Relaxed structures from a DFT study of the gas-phase protolysis Pt(MeCp)(CH3)3 + H2O2 → Pt(MeCp)(CH3)2(OOH) + CH4

They can include metastable forms and fragments. Learned potentials proposed many of the starting structures.

A free molecule (8 C, 14 H, 2 O and 1 Pt atoms, singlet), relaxed in ωB97X-D3(BJ):
25
pbc="F F F"
Pt -0.171 -0.216 0.441
C -1.893 0.003 1.522
H -2.572 0.674 0.971
H -1.648 0.449 2.496
H -2.389 -0.965 1.681
C 0.512 -1.227 2.091
H -0.232 -1.946 2.464
H 1.434 -1.766 1.825
H 0.737 -0.487 2.872
C 1.739 1.411 -1.856
H 1.389 2.28 -1.279
H 1.771 1.688 -2.921
H 2.759 1.166 -1.528
C 0.816 0.25 -1.645
C 1.183 -1.057 -1.235
H 2.201 -1.403 -1.058
C -0.022 -1.83 -1.062
H -0.081 -2.881 -0.783
C -1.126 -0.993 -1.423
H -2.175 -1.289 -1.416
C -0.617 0.296 -1.763
H -1.2 1.163 -2.068
O 0.491 1.39 1.427
O -0.085 2.55 0.824
H -0.82 2.742 1.426
